Relaxed structures from a DFT study of the aqueous cleavage of the Ga-O bond of Ga(OH)2(H2O)-OIn(OH)2(H2O) (a cluster model of an oxide of In, Ga, Zn or Sn, such as IGZO or ITO) by F⁻; 3 further explicit waters

They can include metastable forms and fragments. Learned potentials proposed many of the starting structures.

The reactants' complex (1 F, 1 Ga, 14 H, 1 In and 10 O atoms, charge -1, singlet), relaxed in B3LYP-D4 in a continuum of water:
27
pbc="F F F"
O 1.67 1.622 -2.869
In 0.92 0.506 -1.325
O 1.005 -1.518 -0.853
O 2.881 0.871 -0.21
O -0.068 1.346 0.397
Ga 0.235 0.462 2.065
O -0.104 -1.338 1.776
O 2.054 0.869 2.258
O -0.877 1.054 3.404
F -2.538 1.197 -0.355
O -1.438 -2.387 -1.647
O -1.14 0.272 -2.251
O -2.633 -1.288 0.645
H 0.996 1.689 -3.562
H 1.897 -1.882 -0.96
H 2.679 0.89 0.784
H 3.28 1.729 -0.426
H 0.331 -1.574 0.926
H 2.51 0.273 2.87
H -1.049 1.377 0.191
H -0.61 1.926 3.729
H -1.948 -2.114 -0.847
H -0.495 -2.26 -1.371
H -1.787 0.672 -1.58
H -1.338 -0.699 -2.221
H -2.666 -0.36 0.303
H -1.77 -1.333 1.127

The products' complex (1 F, 1 Ga, 14 H, 1 In and 10 O atoms, charge -1, singlet), relaxed in B3LYP-D4 in a continuum of water:
27
pbc="F F F"
O -1.268 2.268 1.201
In 0.85 1.693 0.544
O 1.838 3.386 1.199
O 0.182 1.911 -1.416
O 0.633 0.129 1.894
Ga -0.249 -1.881 -1.597
O -1.247 -0.349 -1.762
O -1.034 -2.982 -0.322
O 1.564 -1.547 -1.305
F -0.327 -2.795 -3.201
O -1.455 -1.564 1.974
O 2.686 0.547 -0.269
O -2.763 0.266 0.381
H -1.571 3.094 0.792
H 2.124 3.257 2.116
H -2.27 0.014 -0.449
H 0.947 1.888 -2.011
H -0.69 0.474 -1.705
H -0.574 -3.831 -0.238
H 1.439 -0.408 1.89
H 2.058 -2.361 -1.126
H -0.67 -0.949 1.977
H -1.289 -2.153 1.196
H 2.295 -0.281 -0.707
H 3.144 1.034 -0.973
H -2.446 -0.406 1.033
H -1.906 1.548 0.884

An intermediate (1 F, 1 Ga, 14 H, 1 In and 10 O atoms, charge -1, singlet), relaxed in B3LYP-D4 in a continuum of water:
27
pbc="F F F"
O -2.346 -1.712 0.173
In -0.769 -0.864 1.267
O -1.672 -0.735 3.166
O 0.967 -1.934 1.788
O 0.27 -0.617 -0.712
Ga 1.814 0.505 -0.858
O 2.825 -0.924 0.358
O 1.891 1.698 0.599
O 3.15 0.193 -2.11
F 0.884 1.805 -1.95
O -1.565 2.261 -1.007
O -0.618 1.366 1.345
O -2.4 -0.177 -1.955
H -3.137 -1.743 0.731
H -1.896 -1.629 3.463
H 2.144 -1.375 0.983
H 1.089 -1.928 2.75
H 3.224 -1.632 -0.17
H 2.492 1.368 1.282
H -0.406 -0.374 -1.369
H 2.985 0.737 -2.894
H -0.658 2.198 -1.397
H -2.012 1.463 -1.372
H -1.075 1.734 0.532
H 0.353 1.581 1.173
H -2.514 -0.802 -1.176
H -3.021 -0.464 -2.639

A reactant or product on its own (1 Ga, 8 H, 1 In and 7 O atoms, singlet), relaxed in B3LYP-D4 in a continuum of water:
17
pbc="F F F"
O -1.987 -0.583 0.917
Ga -0.627 -1.515 0.079
O 0.881 -1.516 1.182
O -0.945 -3.17 -0.645
O -0.03 -0.272 -1.271
In 0.489 1.699 -0.593
O 1.682 2.751 -1.837
O -1.184 2.18 0.454
O 1.909 0.827 0.859
H -1.589 1.315 0.685
H 0.701 -1.82 2.084
H -1.794 -3.199 -1.111
H 0.607 -0.65 -1.9
H 1.179 3.491 -2.214
H -2.852 -0.763 0.518
H 1.988 1.332 1.686
H 1.57 -0.108 1.108

A reactant or product on its own (5 H, 1 In and 4 O atoms, singlet), relaxed in B3LYP-D4 in a continuum of water:
10
pbc="F F F"
O 0.29 0.408 -1.668
In -0.161 -0.046 0.51
O 0.911 -1.753 0.861
O 0.583 1.682 1.314
O -2.188 -0.252 0.337
H 1.228 0.598 -1.847
H 1.801 -1.514 1.165
H -0.092 2.376 1.26
H 0.045 -0.303 -2.285
H -2.416 -1.195 0.353
